Zr4C3O (R-3m)

This crystal was modelled from Ti4C3O (R-3m; itself a constructed crystal) by replacing Ti by Zr.

The geometry is from r2SCAN (500 eV cutoff) under symmetry constraints. Values from PBEsol and the machine-learned potential SevenNet-0 follow a separate relaxation.

Computing times, on virtual CPUs of a shared AMD EPYC server
Method | k-points | One run
r2SCAN | 13×13×13 | 2 min on 1 CPU
PBEsol | 13×13×13 | 63 s on 1 CPU
r2SCAN+D3(BJ)-ATM | 13×13×13 | 74 s on 1 CPU
HSE06 | 11×11×11 | 51 s on 16 CPUs
SevenNet-0 | n/a | under 1 s on 1 CPU
One run is the wall time to compute the 8-atom cell from scratch, at fixed geometry with those k-points, plus any analysis of its bands, orbitals and charges, which differs between methods.

The formation energy's elemental references include diamond-cubic C. The density of states is a broadened average over interpolated bands, and can be 20% or more from the value at the Fermi level itself.

The crystal is trigonal (R-3m). Its primitive cell in extended XYZ format, in Å:
8
Lattice="1.6625 2.8795 0 -1.6625 2.8795 0 0 -1.9197 10.7945" pbc="T T T"
C 0 0 0
C 0 0 8.011
C 0 3.839 2.783
O 0 1.92 5.397
Zr 0 0 3.941
Zr 0 3.839 6.854
Zr 0 1.92 1.316
Zr 0 1.92 9.478

Formation energy (eV/atom): r2SCAN gives −1.540, PBEsol gives −1.420, SevenNet-0 gives −1.349
Volume per atom (Å³): r2SCAN gives 12.92, PBEsol gives 12.58, SevenNet-0 gives 12.93
Bulk modulus (GPa): SevenNet-0 gives 227
Density of states at E_F (states/eV per atom): r2SCAN gives 0.32, PBEsol gives 0.33
Highest phonon at Γ (cm⁻¹): PBEsol gives 632, SevenNet-0 gives 615

It has no band gap in r2SCAN, and the states at the Fermi level are mainly Zr d and C p. It has none in HSE06 either.

At 0 K, PBEsol finds no imaginary vibration at the zone centre.